Relaxed surfaces of CuMg2V2O8 (P21/c)

Miller indices refer to the conventional cell with roughly a = 6.5 Å, b = 8.2 Å, c = 6.3 Å, beta = 116.0°. A slab's termination, or an adsorbate's site, needn't be the most stable one. Unless it was free, the lattice is the bulk crystal's, which may come from another functional.

A (101) slab (8 Cu, 16 Mg, 64 O and 16 V atoms, net moment 8 μB), relaxed in r2SCAN+rVV10 with the first 50 atoms held:
104
Lattice="8.0948 0 0 0 10.607 0 0 0 29.5036" pbc="T T F"
O 4.021 6.616 11.723
Mg 6.064 6.94 11.764
V 7.083 1.667 11.874
O 0.022 6.827 11.992
O 6.161 4.884 12.238
O 1.934 4.84 12.307
Cu 0 4.862 12.273
O 8.073 2.897 12.553
V 1.012 8.058 12.671
Mg 2.031 2.784 12.781
O 4.074 3.108 12.823
O 2.174 0.797 13.07
O 6.222 0.899 13.128
O 0.027 9.195 13.375
Mg 6.078 9.518 13.417
V 5.059 4.245 13.527
O 4.026 9.406 13.645
Cu 4.047 7.44 13.925
O 5.981 7.463 13.891
O 2.114 7.418 13.96
O 4.069 5.475 14.206
V 3.036 0.029 14.324
Mg 2.017 5.363 14.434
O 8.068 5.686 14.475
O 1.873 3.375 14.723
O 5.921 3.477 14.78
O 4.021 1.166 15.028
Mg 6.064 1.49 15.07
V 7.083 6.823 15.18
O 0.022 1.377 15.298
O 6.161 10.041 15.544
Cu 0 10.019 15.578
O 1.934 9.997 15.612
O 8.073 8.053 15.859
V 1.012 2.607 15.977
Mg 2.031 7.941 16.087
O 4.074 8.265 16.128
O 2.174 5.953 16.376
O 6.222 6.055 16.433
O 0.027 3.744 16.681
Mg 6.078 4.068 16.722
V 5.059 9.401 16.832
O 4.026 3.955 16.95
Cu 4.047 1.99 17.231
O 5.981 2.012 17.197
O 2.114 1.968 17.265
O 4.069 0.025 17.512
V 3.036 5.185 17.63
Mg 2.017 10.519 17.74
O 8.068 0.236 17.781
O 0 6.045 7.522
O 5.942 7.653 7.529
O 2.251 3.24 8.173
Mg 1.182 4.906 8.404
V 7.133 7.119 8.432
O 1.214 0.723 8.807
O 0.17 8.469 8.933
O 5.959 10.227 9.035
Cu 7.766 10.299 9.111
V 1.324 2.384 9.241
O 0.009 3.522 9.439
O 3.771 8.636 9.406
Mg 1.96 8.018 9.558
O 2.124 6.053 9.744
O 6.492 6.215 9.85
Mg 6.23 4.3 10.137
V 4.86 9.64 10.17
O 4.141 4.252 10.332
Cu 4.113 2.284 10.697
O 5.993 2.365 10.72
O 3.93 0.389 10.788
O 2.197 2.321 10.786
V 3.094 5.418 11.029
O 8.056 0.547 11.079
Mg 1.973 0.224 11.17
O 1.822 8.841 11.385
O 5.75 8.89 11.47
O 1.702 8.569 18.034
O 5.87 8.618 18.118
Mg 6.021 6.629 18.333
O 4.008 6.306 18.425
V 7.142 1.434 18.474
O 6.244 4.532 18.717
O 7.977 6.463 18.715
O 1.946 4.487 18.784
Cu 0.066 4.568 18.806
O 0.093 2.6 19.172
V 0.813 7.819 19.334
Mg 2.183 2.552 19.367
O 2.445 0.637 19.653
O 6.172 0.8 19.76
Mg 6.008 9.441 19.946
O 4.057 3.33 20.064
O 7.819 8.824 20.097
V 5.371 4.468 20.263
Cu 3.718 7.16 20.393
O 1.911 7.232 20.469
O 4.217 8.99 20.57
O 5.261 6.129 20.697
Mg 5.229 1.946 21.099
V 3.086 10.34 21.071
O 6.298 3.612 21.331
O 4.048 0.807 21.981
O 1.894 9.806 21.974

A (011) slab (6 Cu, 12 Mg, 48 O and 12 V atoms, net moment 6 μB), relaxed in r2SCAN+rVV10 with the first 30 atoms held:
78
Lattice="6.3746 0 0 2.6948 9.7866 0 0 0 28.2083" pbc="T T F"
Cu 5.027 1.802 11.829
O 2.485 4.096 11.787
Cu 6.375 6.695 11.829
O 3.89 9.295 11.872
Mg 8.415 8.736 12.439
O 3.201 1.346 12.462
O 4.549 6.275 12.486
O 4.99 3.412 12.901
O 6.411 8.285 12.931
V 5.196 9.629 12.913
Mg 2.987 3.121 13.502
O 6.812 5.375 13.726
O 5.465 0.525 13.756
O 2.542 7.501 13.977
V 3.849 6.409 14.051
O 1.137 2.799 14.231
V 6.205 3.89 14.158
O 3.242 4.925 14.482
O 4.589 9.774 14.453
Mg 7.068 7.179 14.706
V 4.858 0.671 15.295
O 3.643 2.015 15.277
O 5.064 6.888 15.307
O 5.506 4.024 15.722
O 6.853 8.953 15.747
Mg 1.639 1.563 15.769
O 6.164 1.004 16.336
Cu 3.68 3.604 16.379
O 7.57 6.204 16.421
Cu 5.027 8.497 16.379
O 3.774 2.75 7.109
O 6.537 1.997 7.612
O 5.612 4.729 7.645
Cu 6.205 0.205 7.822
O 7.108 9.613 7.874
Mg 2.11 2.386 7.98
V 5.134 3.18 8.006
O 7.827 6.501 8.527
Mg 5.882 6.175 8.949
O 3.099 8.668 8.975
O 2.408 0.914 9.326
O 1.709 3.769 9.259
V 6.466 9.629 9.441
O 3.944 6.04 9.643
V 2.579 7.075 9.569
O 4.695 3.143 9.652
O 5.887 8.107 9.758
Mg 0.732 0.482 10.276
O 5.031 0.241 10.703
V 1.13 3.8 10.784
O 6.306 5.138 10.754
Mg 4.303 4.651 11.08
O 8.191 7.186 11.137
O 6.826 2.252 11.178
O 1.911 3.153 17.039
Mg 5.726 5.645 17.097
O 3.24 8.016 17.125
O 2.278 0.262 17.412
O 3.718 5.201 17.475
V 2.506 6.511 17.463
Mg 0.334 0.147 18.05
O 6.195 4.278 18.497
O 4.062 2.098 18.557
V 1.221 3.293 18.632
O 5.358 7.065 18.722
V 3.534 0.509 18.754
O 7.72 9.354 18.842
O 8.124 6.547 18.984
O 0.681 1.814 19.114
Mg 4.41 3.836 19.278
O 2.385 3.953 19.789
O 2.802 0.249 20.158
Mg 7.89 8.101 20.281
Cu 2.783 5.691 20.354
V 5.029 6.921 20.359
O 4.666 5.227 20.668
O 3.37 7.517 20.776
O 6.364 7.414 21.244

A (10-1) slab (4 Cu, 8 Mg, 32 O and 8 V atoms, net moment 4 μB), relaxed in r2SCAN+rVV10:
52
Lattice="6.6177 0 0 0 8.0948 0 0 0 25.9632" pbc="T T F"
O 3.95 4.25 7.192
O 5.767 6.064 7.877
O 1.238 3.776 8.264
V 4.429 5.172 8.394
Mg 0.938 5.673 8.514
O 2.933 6.259 8.904
O 3.195 1.817 9.05
Cu 3.152 8.093 9.194
V 1.834 2.916 9.548
Mg 5.139 2.094 9.672
O 4.982 4.08 9.697
O 5.241 0.036 9.861
O 0.483 2.085 10.242
O 0.584 6.277 10.39
O 2.423 4.019 10.672
Mg 2.489 6.03 11.034
V 5.89 7.137 11.054
O 2.707 8.085 11.084
Cu 4.632 4.091 11.631
O 4.587 6.035 11.639
O 4.634 2.136 11.69
Mg 0.129 2.059 12.235
O 6.463 0.012 12.342
V 3.334 1.034 12.298
O 0.156 4.11 12.486
O 2.018 1.884 12.961
O 2.12 5.931 13.002
O 3.983 0.063 13.478
O 4.293 4.06 13.621
V 0.804 5.081 13.665
Mg 4.009 6.106 13.728
Cu 6.124 0.043 14.332
O 6.169 1.988 14.324
O 6.122 6.183 14.273
Mg 1.65 1.983 14.929
V 4.866 3.09 14.909
O 1.431 4.038 14.879
O 1.716 8.067 15.291
O 3.554 2.23 15.573
O 3.655 6.132 15.722
O 5.515 4.083 16.102
O 5.774 0.032 16.266
Mg 5.617 6.142 16.291
V 2.304 6.964 16.415
Cu 0.986 4.045 16.769
O 0.944 5.864 16.913
O 1.205 2.212 17.059
Mg 3.2 1.626 17.449
V 6.327 1.125 17.569
O 2.9 7.824 17.699
O 4.989 2.016 18.086
O 0.188 0.203 18.771

A (001) slab (4 Cu, 8 Mg, 32 O and 8 V atoms, net moment 4 μB), relaxed in r2SCAN+rVV10:
52
Lattice="6.3746 0 0 0 8.0948 0 0 0 26.7525" pbc="T T F"
O 3.123 3.606 7.155
O 1.132 1.971 7.939
V 2.479 2.889 8.425
Mg 5.808 2.389 8.704
O 5.427 4.28 8.746
O 3.886 1.818 9.201
O 3.657 6.297 9.388
Cu 3.619 0.022 9.479
O 1.938 4.056 9.601
Mg 1.72 5.981 9.944
V 4.853 5.15 10.011
O 1.711 8.048 10.024
O 6.203 1.896 10.616
O 6.213 5.967 10.669
O 4.181 4.086 11.209
V 1.121 0.998 11.258
Mg 4.362 2.058 11.352
O 4.099 0.005 11.558
Cu 2.329 4.037 11.932
O 2.369 2.101 11.98
O 2.307 5.984 12.026
O 0.531 0.045 12.478
Mg 0.304 6.091 12.647
O 0.509 4.026 12.767
V 3.513 7.094 12.77
O 4.862 2.196 13.327
O 4.829 6.243 13.425
V 6.179 3.047 13.982
O 2.808 8.073 13.985
Mg 3.013 2.044 14.105
O 2.787 4.092 14.275
O 1.01 1.937 14.727
O 0.948 6.148 14.773
Cu 0.988 8.085 14.821
O 5.592 4.052 15.194
Mg 5.33 6.106 15.401
O 5.511 0.039 15.543
V 2.196 5.046 15.494
O 3.478 1.919 16.083
O 3.488 5.943 16.137
V 4.838 1.102 16.741
O 1.607 4 16.728
Mg 1.597 1.934 16.809
O 1.379 0.009 17.151
Cu 6.073 4.07 17.273
O 6.035 2.25 17.364
O 5.806 5.865 17.551
O 4.265 0.233 18.007
Mg 3.883 6.437 18.049
V 0.838 6.937 18.328
O 2.185 6.018 18.814
O 0.194 7.653 19.597
